Relaxed structures from a DFT study of one Mo atom on free-standing pristine monolayer 1H-MoS2

They can include metastable forms and reference structures, such as a clean host or a free molecule. Learned potentials proposed many of the starting structures, and made any amorphous part.

A slab (Mo28S54, net moment 2 μB), relaxed in r2SCAN+rVV10:
82
Lattice="14.2758 8.2421 0 -14.2758 8.2421 0 0 0 17" pbc="T T F"
S -0.001 3.648 6.303
S -6.351 3.668 6.271
S -3.176 3.669 6.283
S 3.162 3.652 6.294
S 6.343 3.664 6.284
S -7.937 6.416 6.275
S -4.759 6.421 6.273
S -1.589 6.411 6.284
S 1.576 6.407 6.281
S 4.748 6.405 6.273
S 7.924 6.41 6.282
S -12.699 9.139 6.339
S -9.531 9.163 6.294
S -6.348 9.167 6.281
S -3.168 9.171 6.295
S -0.012 9.166 6.294
S 3.164 9.159 6.275
S 6.337 9.16 6.271
S 9.511 9.161 6.287
S -4.746 11.913 6.303
S -1.575 11.922 6.34
S 1.569 11.92 6.317
S 4.745 11.912 6.28
S 3.15 14.659 6.317
S 11.107 6.413 6.351
S 12.689 9.153 6.351
S -0.033 14.671 6.425
Mo -7.934 4.582 7.829
Mo -4.768 4.591 7.83
Mo -1.593 4.584 7.846
Mo 1.582 4.585 7.848
Mo 4.753 4.58 7.838
Mo 7.923 4.581 7.846
Mo -9.508 7.328 7.846
Mo -6.347 7.331 7.831
Mo -3.177 7.33 7.839
Mo -0.004 7.327 7.842
Mo 3.167 7.325 7.831
Mo 6.329 7.327 7.83
Mo -7.934 10.076 7.842
Mo -4.767 10.073 7.848
Mo 1.589 10.064 7.846
Mo 4.754 10.074 7.829
Mo 7.917 10.081 7.833
Mo 0.013 1.84 7.884
Mo 3.172 1.833 7.869
Mo -3.205 1.858 7.855
Mo -12.664 7.324 7.924
Mo 9.477 7.34 7.855
Mo 12.643 7.352 7.918
Mo -1.588 10.072 7.87
Mo -3.174 12.805 7.884
Mo 0.014 12.799 7.924
Mo 3.179 12.816 7.862
S -6.353 3.672 9.386
S -3.195 3.695 9.401
S -0.001 3.692 9.415
S 3.174 3.677 9.407
S 6.336 3.664 9.397
S -11.04 6.4 9.43
S -7.919 6.408 9.391
S -4.767 6.418 9.389
S -1.592 6.416 9.398
S 1.586 6.419 9.397
S 4.748 6.413 9.389
S 7.891 6.413 9.401
S -3.185 9.149 9.407
S 0.004 9.146 9.409
S 3.18 9.148 9.391
S -9.506 9.159 9.408
S -6.353 9.153 9.397
S 6.333 9.16 9.386
S 9.483 9.177 9.403
S -4.785 11.89 9.415
S 1.626 11.855 9.43
S 4.773 11.896 9.397
S 1.6 0.934 9.452
S -1.625 1.009 9.484
S 11.003 6.396 9.484
S -1.596 11.883 9.452
S 0.29 14.484 9.712
Mo -1.466 15.498 10.729

A slab (Mo28S54, net moment 4 μB), relaxed in r2SCAN+rVV10:
82
Lattice="14.2758 8.2421 0 -14.2758 8.2421 0 0 0 17" pbc="T T F"
S -1.581 0.912 6.022
S 1.578 0.912 6.022
S -0.001 3.649 6.01
S -6.351 3.666 5.987
S -3.176 3.665 5.99
S 3.174 3.664 5.99
S 6.349 3.666 5.986
S -11.117 6.418 6.011
S -7.94 6.415 5.991
S -4.763 6.412 5.984
S -1.587 6.401 5.991
S 1.585 6.401 5.991
S 4.76 6.412 5.984
S 7.938 6.415 5.991
S 11.115 6.418 6.011
S -9.516 9.159 5.99
S -6.343 9.16 5.984
S -3.173 9.155 5.984
S -0.001 9.151 5.987
S 3.171 9.155 5.984
S 6.341 9.159 5.984
S 9.513 9.159 5.99
S -4.752 11.91 5.991
S -1.587 11.902 5.99
S 1.585 11.902 5.99
S 4.75 11.91 5.991
S -0.001 14.66 6.022
Mo -3.188 1.839 7.542
Mo 3.185 1.839 7.542
Mo -7.936 4.581 7.545
Mo -4.765 4.584 7.543
Mo 4.763 4.584 7.543
Mo 7.934 4.581 7.545
Mo -6.347 7.329 7.542
Mo -3.175 7.324 7.542
Mo -0.001 7.322 7.545
Mo 3.173 7.324 7.542
Mo 6.345 7.329 7.543
Mo -7.925 10.076 7.543
Mo -4.757 10.073 7.542
Mo -1.588 10.066 7.543
Mo 1.586 10.066 7.543
Mo 4.755 10.073 7.543
Mo 7.923 10.076 7.543
Mo -0.001 12.805 7.542
Mo -0.001 1.832 7.585
Mo -1.591 4.576 7.555
Mo 1.589 4.576 7.555
Mo -12.691 7.326 7.585
Mo -9.519 7.331 7.555
Mo 9.517 7.331 7.555
Mo 12.688 7.326 7.585
Mo -3.169 12.819 7.555
Mo 3.167 12.819 7.555
S -6.351 3.666 9.099
S -3.187 3.671 9.107
S -0.001 3.679 9.125
S 3.185 3.671 9.107
S 6.349 3.666 9.099
S -11.091 6.403 9.125
S -7.929 6.412 9.103
S -4.762 6.414 9.099
S -1.59 6.412 9.103
S 1.588 6.413 9.103
S 4.76 6.413 9.1
S 7.927 6.412 9.103
S 11.089 6.403 9.125
S -9.505 9.165 9.107
S -6.342 9.159 9.099
S -3.175 9.154 9.1
S -0.001 9.152 9.099
S 3.173 9.154 9.1
S 6.34 9.159 9.1
S 9.502 9.166 9.107
S -4.76 11.902 9.103
S -1.587 11.89 9.107
S 1.585 11.89 9.107
S 4.758 11.902 9.103
S -1.6 0.923 9.159
S 1.598 0.923 9.159
S -0.001 14.638 9.159
Mo -0.003 0.002 11.016

A slab (Mo28S54, net moment 4 μB), relaxed in r2SCAN+rVV10:
82
Lattice="14.2758 8.2421 0 -14.2758 8.2421 0 0 0 17" pbc="T T F"
S -3.176 3.642 5.988
S 0.006 3.637 6.02
S 3.165 3.637 6.02
S -7.94 6.393 5.99
S -4.765 6.391 5.985
S -1.59 6.39 5.988
S 1.585 6.374 6.008
S 4.76 6.39 5.989
S 7.935 6.391 5.985
S -12.691 9.143 6.019
S -9.53 9.143 6.008
S -6.354 9.14 5.99
S -3.176 9.137 5.983
S -0.001 9.127 5.99
S 3.171 9.127 5.99
S 6.347 9.137 5.983
S 9.524 9.14 5.99
S 12.701 9.143 6.008
S -7.929 11.884 5.989
S -4.757 11.885 5.983
S -1.587 11.88 5.983
S 1.585 11.876 5.985
S 4.757 11.88 5.983
S 7.927 11.885 5.983
S -3.166 14.635 5.99
S -0.001 14.627 5.988
S 3.171 14.627 5.988
Mo -4.767 4.559 7.541
Mo -1.601 4.565 7.54
Mo 4.771 4.564 7.541
Mo -6.35 7.306 7.543
Mo -3.179 7.309 7.541
Mo 6.349 7.309 7.542
Mo 9.52 7.306 7.544
Mo -1.589 10.05 7.541
Mo 1.585 10.047 7.543
Mo 4.759 10.05 7.541
Mo -4.76 10.054 7.541
Mo 7.931 10.054 7.541
Mo -6.339 12.801 7.542
Mo -3.171 12.798 7.541
Mo -0.002 12.792 7.541
Mo 3.173 12.792 7.541
Mo 6.341 12.798 7.541
Mo 1.585 15.53 7.54
Mo -0.001 1.809 7.582
Mo 1.585 4.557 7.582
Mo -9.523 7.302 7.553
Mo -0.005 7.301 7.553
Mo 3.175 7.301 7.553
Mo -11.104 10.051 7.582
Mo -7.933 10.056 7.553
Mo 11.103 10.056 7.553
Mo -1.583 15.544 7.553
S -3.187 3.648 9.105
S -7.932 6.385 9.101
S -4.765 6.391 9.098
S -1.6 6.396 9.105
S 1.585 6.403 9.123
S 4.771 6.396 9.106
S 7.935 6.391 9.098
S -9.505 9.128 9.123
S -6.343 9.137 9.101
S -3.176 9.139 9.098
S -0.004 9.137 9.101
S 3.174 9.138 9.101
S 6.346 9.139 9.098
S 9.513 9.137 9.101
S 12.676 9.128 9.123
S -7.919 11.891 9.106
S -4.756 11.884 9.098
S -1.589 11.879 9.098
S 1.585 11.877 9.098
S 4.759 11.879 9.098
S 7.926 11.884 9.098
S -3.174 14.627 9.101
S -0.001 14.615 9.105
S 3.171 14.615 9.105
S -0.013 3.648 9.156
S 3.183 3.648 9.156
S -12.691 9.121 9.156
Mo 1.584 2.723 11.017

A slab (Mo28S54, net moment 2 μB), relaxed in r2SCAN+rVV10:
82
Lattice="14.2758 8.2421 0 -14.2758 8.2421 0 0 0 17" pbc="T T F"
S -1.581 0.912 6.021
S 1.578 0.912 6.02
S -0.001 3.649 6.009
S -6.351 3.666 5.985
S -3.176 3.664 5.989
S 3.174 3.665 5.988
S 6.349 3.666 5.984
S -11.117 6.418 6.009
S -7.94 6.414 5.989
S -4.762 6.411 5.982
S -1.587 6.401 5.989
S 1.584 6.402 5.989
S 4.76 6.412 5.982
S 7.938 6.414 5.989
S 11.114 6.417 6.009
S -9.515 9.159 5.988
S -6.343 9.159 5.982
S -3.173 9.155 5.982
S -0.001 9.152 5.985
S 3.171 9.155 5.982
S 6.341 9.16 5.982
S 9.513 9.159 5.988
S -4.752 11.91 5.989
S -1.587 11.902 5.989
S 1.585 11.902 5.989
S 4.75 11.91 5.989
S -0.001 14.66 6.021
Mo -3.188 1.839 7.541
Mo 3.186 1.84 7.54
Mo -7.936 4.581 7.543
Mo -4.765 4.583 7.541
Mo 4.763 4.584 7.541
Mo 7.933 4.581 7.543
Mo -6.347 7.328 7.54
Mo -3.175 7.324 7.541
Mo -0.001 7.322 7.543
Mo 3.173 7.325 7.54
Mo 6.344 7.328 7.54
Mo -7.925 10.076 7.541
Mo -4.757 10.073 7.54
Mo -1.589 10.066 7.541
Mo 1.586 10.066 7.541
Mo 4.755 10.073 7.541
Mo 7.923 10.076 7.541
Mo -0.001 12.805 7.541
Mo -0.001 1.831 7.583
Mo -1.591 4.576 7.554
Mo 1.589 4.576 7.553
Mo -12.691 7.326 7.583
Mo -9.519 7.331 7.553
Mo 9.516 7.331 7.553
Mo 12.688 7.326 7.583
Mo -3.169 12.819 7.553
Mo 3.167 12.819 7.554
S -6.351 3.666 9.097
S -3.187 3.671 9.106
S -0.001 3.678 9.124
S 3.185 3.671 9.105
S 6.348 3.666 9.097
S -11.091 6.403 9.123
S -7.929 6.412 9.101
S -4.762 6.413 9.098
S -1.59 6.413 9.101
S 1.588 6.413 9.101
S 4.76 6.413 9.097
S 7.926 6.411 9.101
S 11.089 6.403 9.123
S -9.505 9.165 9.105
S -6.342 9.158 9.097
S -3.175 9.154 9.098
S -0.001 9.152 9.097
S 3.173 9.154 9.098
S 6.339 9.158 9.098
S 9.502 9.165 9.105
S -4.761 11.901 9.101
S -1.588 11.89 9.106
S 1.585 11.89 9.106
S 4.758 11.902 9.101
S -1.6 0.922 9.157
S 1.598 0.923 9.158
S -0.002 14.638 9.157
Mo 0.007 0.006 11.018

A slab (Mo28S54, net moment 2 μB), relaxed in r2SCAN+rVV10:
82
Lattice="14.2758 8.2421 0 -14.2758 8.2421 0 0 0 17" pbc="T T F"
S -1.595 0.972 5.897
S 1.593 0.974 5.895
S -6.333 3.668 5.948
S 6.331 3.668 5.947
S -7.904 6.405 5.93
S 7.901 6.405 5.929
S -9.52 9.175 5.931
S -6.34 9.158 5.949
S 6.337 9.159 5.949
S 9.518 9.176 5.932
S -4.767 11.889 5.938
S 4.764 11.89 5.939
S -3.233 14.6 5.851
S 3.231 14.6 5.851
S -0.001 14.686 5.881
S -3.175 3.662 5.969
S -0.002 3.678 5.968
S 3.172 3.663 5.967
S -4.741 6.416 5.964
S -1.582 6.419 5.981
S 1.579 6.419 5.98
S 4.738 6.416 5.963
S -3.153 9.171 5.971
S -0.001 9.173 5.98
S 3.151 9.172 5.97
S -1.548 11.937 5.965
S 1.545 11.937 5.965
Mo -12.625 7.349 7.36
Mo 12.623 7.347 7.363
Mo -0.001 1.823 7.494
Mo -7.928 4.578 7.494
Mo -4.757 4.58 7.52
Mo -1.587 4.577 7.53
Mo 1.585 4.577 7.53
Mo 4.755 4.581 7.519
Mo 7.925 4.578 7.493
Mo -9.508 7.323 7.458
Mo -6.341 7.327 7.505
Mo -3.167 7.338 7.53
Mo -0.001 7.339 7.539
Mo 3.164 7.338 7.529
Mo 6.338 7.327 7.505
Mo 9.505 7.323 7.457
Mo -11.104 10.055 7.504
Mo -7.933 10.075 7.5
Mo -4.759 10.077 7.51
Mo -1.574 10.107 7.528
Mo 1.572 10.107 7.528
Mo 4.756 10.077 7.51
Mo 7.931 10.075 7.5
Mo 11.103 10.054 7.506
Mo -3.174 12.821 7.478
Mo 3.172 12.821 7.479
Mo -0.001 12.944 7.52
S -7.944 6.412 9.044
S 7.941 6.412 9.043
S -9.511 9.136 9.042
S 9.509 9.135 9.043
S -4.756 11.915 9.049
S 4.753 11.915 9.049
S -3.162 14.655 8.991
S 3.157 14.656 8.991
S -3.177 3.643 9.072
S -0.001 3.647 9.072
S 3.175 3.644 9.071
S -4.763 6.417 9.075
S -1.589 6.414 9.09
S 1.587 6.414 9.089
S 4.76 6.417 9.074
S -12.746 9.091 9.101
S 12.746 9.088 9.102
S -6.349 9.159 9.061
S -3.169 9.185 9.079
S -0.001 9.187 9.091
S 3.166 9.185 9.079
S 6.346 9.159 9.061
S -7.926 11.904 9.062
S 7.923 11.904 9.063
S -1.568 11.989 9.064
S 1.565 11.989 9.064
Mo 0.003 15.412 9.375
S 0.011 14.248 11.149

A slab (Mo28S54), relaxed in r2SCAN+rVV10:
82
Lattice="14.2758 8.2421 0 -14.2758 8.2421 0 0 0 17" pbc="T T F"
S -1.775 1.576 6.627
S 0.477 14.16 6.627
S 1.403 0.81 6.838
S 3.146 3.665 6.97
S 6.357 3.671 7.016
S -0.026 3.869 6.958
S 4.763 6.406 7.045
Mo 13.483 7.785 7.003
S -9.529 9.135 6.97
S -6.347 9.165 7.045
S 3.337 14.528 6.958
S -6.351 3.669 7.096
S -3.276 3.821 7.078
S -7.891 6.386 7.056
S 7.97 6.428 7.082
S -4.776 6.455 7.09
S -1.617 6.489 7.07
S 1.585 6.458 7.056
S 3.202 9.121 7.09
S 6.351 9.142 7.083
S -3.183 9.172 7.083
S 0.002 9.151 7.096
S 9.484 9.169 7.075
S 1.671 11.737 7.078
S 4.811 11.84 7.07
S -4.725 11.931 7.082
S -1.594 11.871 7.075
S 11.327 6.54 7.236
Mo -0.141 1.999 8.384
Mo 1.66 15.363 8.384
Mo 3.096 1.788 8.46
Mo -3.235 1.939 8.572
Mo 4.741 4.549 8.558
Mo 1.578 4.596 8.559
Mo 7.93 4.579 8.608
Mo -1.611 4.662 8.602
Mo -9.507 7.311 8.559
Mo -0.01 7.333 8.641
Mo 3.188 7.3 8.628
Mo 6.343 7.303 8.622
Mo -6.361 7.354 8.628
Mo -7.966 10.074 8.558
Mo -4.78 10.085 8.622
Mo -1.592 10.065 8.647
Mo 7.92 10.074 8.647
Mo 0.061 12.714 8.571
Mo 3.232 12.759 8.602
Mo 6.345 12.81 8.641
Mo -4.805 4.646 8.665
Mo -3.194 7.362 8.653
Mo 9.527 7.357 8.667
Mo 1.62 10.001 8.665
Mo 4.779 10.038 8.653
Mo -3.142 12.815 8.667
Mo 12.648 7.303 9.089
S 1.449 0.837 9.884
S 3.134 3.57 10.068
S 6.311 3.644 10.129
S -0.007 3.677 10.1
S -9.617 9.172 10.068
S 3.181 14.64 10.1
S -1.597 1.123 10.153
S -3.197 3.728 10.175
S 4.758 6.342 10.161
S -7.959 6.433 10.167
S -1.601 6.438 10.202
S 1.591 6.376 10.167
S 7.911 6.397 10.181
S -4.793 6.468 10.218
S -0.007 9.139 10.215
S 3.205 9.1 10.218
S 6.355 9.118 10.202
S -6.404 9.193 10.161
S -3.203 9.187 10.202
S 9.524 9.198 10.189
S -4.78 11.895 10.181
S -1.548 11.892 10.189
S 1.63 11.853 10.175
S 4.775 11.88 10.202
S 7.91 11.91 10.215
S 0.174 14.541 10.153
S 10.917 6.304 10.373

A slab (Mo28S54, net moment 2 μB), relaxed in r2SCAN+rVV10:
82
Lattice="14.2758 8.2421 0 -14.2758 8.2421 0 0 0 17" pbc="T T F"
S -1.587 0.923 6.019
S 1.573 0.922 6.007
S -6.349 3.664 5.987
S -3.167 3.659 6.018
S -0.007 3.659 6.018
S 3.174 3.664 5.987
S 6.346 3.664 5.981
S -11.112 6.415 5.988
S -7.938 6.413 5.983
S -4.762 6.412 5.987
S -1.587 6.396 6.007
S 1.588 6.412 5.987
S 4.763 6.413 5.983
S 7.938 6.415 5.988
S -3.173 9.149 5.988
S -0.001 9.149 5.988
S -9.526 9.162 5.988
S -6.348 9.159 5.981
S 3.174 9.159 5.981
S 6.352 9.162 5.988
S 9.528 9.165 6.007
S -4.759 11.902 5.981
S -1.587 11.899 5.984
S 1.585 11.902 5.981
S 4.755 11.907 5.981
S -3.173 14.65 5.987
S -0.001 14.65 5.987
Mo -4.774 4.587 7.539
Mo 1.599 4.587 7.539
Mo 4.765 4.581 7.54
Mo 7.932 4.578 7.539
Mo -9.522 7.328 7.542
Mo -6.352 7.331 7.54
Mo 3.177 7.331 7.54
Mo 6.347 7.328 7.542
Mo -7.933 10.076 7.539
Mo -4.761 10.072 7.539
Mo -1.587 10.069 7.542
Mo 1.587 10.072 7.539
Mo 4.758 10.076 7.539
Mo -3.175 12.814 7.54
Mo 0 12.814 7.54
Mo 3.169 12.82 7.539
Mo 6.337 12.823 7.54
Mo -1.587 15.552 7.54
Mo -3.174 1.831 7.581
Mo -0.001 1.831 7.581
Mo 3.171 1.836 7.552
Mo -1.587 4.579 7.581
Mo -3.177 7.323 7.552
Mo 0.003 7.323 7.552
Mo 9.521 7.324 7.552
Mo 7.93 10.078 7.552
Mo 1.581 15.566 7.552
S -6.359 3.671 9.104
S 3.185 3.67 9.104
S 6.348 3.663 9.097
S -7.937 6.413 9.096
S -4.773 6.418 9.104
S -1.587 6.425 9.122
S 1.598 6.418 9.104
S 4.763 6.413 9.096
S 7.929 6.407 9.1
S -12.677 9.15 9.122
S -9.515 9.159 9.1
S -6.348 9.161 9.097
S -3.176 9.16 9.1
S 0.002 9.16 9.1
S 3.174 9.161 9.097
S 6.34 9.159 9.1
S 9.503 9.15 9.122
S -4.761 11.901 9.097
S -1.587 11.899 9.096
S 1.587 11.901 9.097
S 4.754 11.906 9.096
S -3.174 14.637 9.104
S -0.001 14.637 9.104
S 3.172 14.649 9.1
S -3.186 3.67 9.155
S 0.011 3.67 9.155
S 12.689 9.144 9.155
Mo -1.587 2.756 11.019

A slab (Mo28S54, net moment 2 μB), relaxed in r2SCAN+rVV10:
82
Lattice="14.2758 8.2421 0 -14.2758 8.2421 0 0 0 17" pbc="T T F"
S -1.587 0.949 5.881
S -6.344 3.681 5.933
S -3.181 3.721 5.897
S 0.006 3.721 5.897
S 3.169 3.681 5.933
S -7.92 6.415 5.949
S 4.745 6.415 5.949
S 7.923 6.395 5.94
S -12.632 9.106 5.853
S 9.457 9.106 5.853
S -9.491 9.152 5.931
S 6.316 9.152 5.931
S 3.178 14.637 5.94
S -4.761 6.411 5.969
S -1.587 6.426 5.969
S 1.586 6.41 5.969
S 11.142 6.442 5.965
S -6.327 9.164 5.966
S -3.168 9.166 5.982
S -0.007 9.166 5.982
S 3.152 9.164 5.965
S -7.926 11.906 5.951
S -4.74 11.919 5.972
S -1.587 11.92 5.981
S 1.565 11.919 5.972
S 4.752 11.906 5.951
S -0.041 14.684 5.965
Mo 0.063 1.853 7.362
Mo 11.038 10.096 7.362
Mo -7.931 4.581 7.502
Mo -4.759 4.56 7.506
Mo -1.587 4.571 7.496
Mo 1.584 4.56 7.506
Mo 4.756 4.58 7.502
Mo 7.931 4.582 7.511
Mo -12.69 7.326 7.479
Mo -9.514 7.325 7.495
Mo -6.344 7.328 7.521
Mo -3.174 7.324 7.532
Mo -0.001 7.324 7.532
Mo 3.169 7.328 7.521
Mo 6.339 7.325 7.495
Mo 9.516 7.326 7.479
Mo 12.688 7.45 7.52
Mo -11.095 10.07 7.459
Mo -7.928 10.074 7.507
Mo -4.753 10.086 7.531
Mo -1.587 10.086 7.541
Mo 1.579 10.086 7.531
Mo 4.753 10.074 7.507
Mo 7.92 10.07 7.459
Mo 3.17 12.824 7.511
Mo -3.16 12.854 7.529
Mo -0.014 12.854 7.529
S 1.57 0.919 8.992
S 3.178 3.641 9.044
S -9.531 9.16 9.045
S 6.356 9.16 9.045
S 9.531 9.161 8.993
S 7.923 11.883 9.044
S -3.118 3.595 9.102
S -0.057 3.594 9.103
S 6.341 3.665 9.062
S -11.109 6.421 9.05
S -7.939 6.409 9.064
S -4.764 6.391 9.073
S -1.587 6.395 9.074
S 1.589 6.391 9.073
S 4.764 6.409 9.064
S 7.934 6.421 9.051
S 11.122 6.494 9.064
S -6.349 9.165 9.076
S -3.176 9.161 9.091
S 0.001 9.161 9.091
S 3.175 9.165 9.076
S -4.755 11.932 9.08
S -1.587 11.935 9.093
S 1.581 11.932 9.08
S 4.76 11.907 9.062
S -0.021 14.736 9.064
Mo -1.588 1.672 9.375
S 12.688 8.749 11.147

A slab (Mo28S54, net moment 2 μB), relaxed in r2SCAN+rVV10:
82
Lattice="14.2758 8.2421 0 -14.2758 8.2421 0 0 0 17" pbc="T T F"
S -0.001 4.016 6.748
S -12.386 8.982 6.748
S 12.384 8.982 6.748
S -7.907 6.396 6.937
S -4.756 6.412 6.941
S 4.754 6.412 6.941
S 7.905 6.396 6.937
S -1.61 6.478 6.947
S 1.608 6.478 6.947
S -9.448 9.144 6.947
S -6.327 9.148 6.939
S 6.324 9.148 6.939
S 9.446 9.144 6.947
S -3.174 9.18 6.939
S -0.001 9.187 6.937
S 3.172 9.18 6.939
S -7.933 11.901 6.941
S -4.778 11.894 6.939
S -1.591 11.908 6.941
S 1.588 11.908 6.941
S 4.776 11.894 6.939
S 7.93 11.901 6.941
S -3.22 14.599 6.947
S 3.218 14.599 6.947
S -3.177 3.665 6.97
S 3.175 3.665 6.97
S -0.001 14.648 6.97
Mo -0.001 1.832 7.41
Mo -7.92 4.572 8.5
Mo -4.764 4.581 8.5
Mo 4.762 4.581 8.5
Mo 7.918 4.572 8.5
Mo -1.596 4.652 8.5
Mo 1.593 4.652 8.5
Mo -9.476 7.302 8.5
Mo -6.334 7.319 8.5
Mo 6.332 7.319 8.5
Mo 9.474 7.302 8.5
Mo -3.186 7.361 8.5
Mo -0.001 7.375 8.5
Mo 3.184 7.361 8.5
Mo -11.037 10.044 8.5
Mo 11.035 10.044 8.5
Mo -7.896 10.067 8.5
Mo -4.76 10.074 8.5
Mo -1.587 10.088 8.5
Mo 1.585 10.088 8.5
Mo 4.757 10.074 8.5
Mo 7.894 10.067 8.5
Mo -3.198 12.793 8.5
Mo -0.001 12.816 8.5
Mo 3.195 12.793 8.5
Mo -1.646 15.524 8.5
Mo 1.644 15.524 8.5
Mo -0.001 1.833 9.59
S -3.177 3.665 10.03
S 3.175 3.665 10.03
S -0.001 14.648 10.03
S -7.907 6.396 10.063
S -4.756 6.412 10.059
S 4.754 6.412 10.059
S 7.905 6.396 10.063
S -1.61 6.478 10.053
S 1.608 6.478 10.053
S -9.449 9.144 10.053
S -6.327 9.148 10.062
S 6.325 9.148 10.062
S 9.446 9.144 10.053
S -3.174 9.18 10.062
S -0.001 9.187 10.063
S 3.172 9.18 10.062
S -7.933 11.901 10.059
S -4.778 11.894 10.062
S -1.591 11.908 10.059
S 1.588 11.908 10.059
S 4.776 11.894 10.062
S 7.93 11.901 10.059
S -3.22 14.599 10.053
S 3.218 14.599 10.053
S -0.001 4.016 10.252
S -12.386 8.982 10.252
S 12.384 8.982 10.252

A slab (Mo28S54, net moment 2 μB), relaxed in r2SCAN+rVV10:
82
Lattice="14.2758 8.2421 0 -14.2758 8.2421 0 0 0 17" pbc="T T F"
S -1.572 1.18 6.915
S 3.132 3.614 6.947
S -3.156 3.898 6.866
S 0.012 3.898 6.866
S 7.728 6.243 6.856
S -7.849 6.358 6.938
S 4.704 6.358 6.938
S -4.748 6.477 6.935
S 1.603 6.477 6.936
S -1.572 6.552 6.931
S -9.555 9.093 6.945
S -6.373 9.145 6.935
S 3.228 9.145 6.936
S 6.411 9.094 6.945
S -3.179 9.207 6.941
S 0.034 9.207 6.941
S -8.017 11.811 6.933
S 4.872 11.811 6.933
S -4.815 11.861 6.942
S -1.572 11.908 6.946
S 1.67 11.862 6.943
S 7.999 11.857 6.947
S 3.403 14.485 6.857
S -3.314 14.553 6.926
S 0.17 14.554 6.928
S -12.782 9.055 7.015
S 9.638 9.056 7.014
Mo -3.142 2.238 8.5
Mo -0.003 2.239 8.5
Mo 4.706 4.521 8.5
Mo -4.738 4.658 8.5
Mo 1.593 4.658 8.5
Mo -1.572 4.755 8.5
Mo 9.182 7.015 8.499
Mo -9.434 7.242 8.5
Mo 6.289 7.242 8.5
Mo -6.324 7.334 8.5
Mo 3.18 7.334 8.5
Mo -3.168 7.4 8.5
Mo 0.024 7.4 8.501
Mo 11.433 8.007 8.499
Mo -11.133 10.018 8.5
Mo -7.98 10.008 8.5
Mo 4.836 10.008 8.5
Mo 7.989 10.018 8.5
Mo -4.8 10.063 8.5
Mo -1.572 10.096 8.5
Mo 1.655 10.063 8.501
Mo -6.464 12.725 8.5
Mo -3.201 12.734 8.5
Mo 0.056 12.734 8.501
Mo 3.319 12.725 8.501
Mo 6.425 12.763 8.5
Mo 1.949 15.257 8.501
Mo -0.301 16.25 8.5
S -12.782 9.056 9.986
S 9.639 9.055 9.985
S -1.572 1.179 10.084
S 3.132 3.614 10.053
S -3.156 3.897 10.133
S 0.011 3.898 10.134
S 7.729 6.243 10.143
S -7.849 6.358 10.062
S 4.705 6.358 10.062
S -4.748 6.476 10.065
S 1.603 6.476 10.065
S -1.573 6.552 10.07
S -9.555 9.094 10.055
S -6.373 9.145 10.065
S 3.228 9.145 10.065
S 6.411 9.093 10.055
S -3.179 9.207 10.059
S 0.034 9.207 10.06
S -8.017 11.811 10.067
S 4.873 11.811 10.067
S -4.815 11.862 10.058
S -1.573 11.908 10.054
S 1.67 11.862 10.059
S 8 11.856 10.053
S 3.403 14.485 10.144
S -3.314 14.554 10.072
S 0.17 14.554 10.074
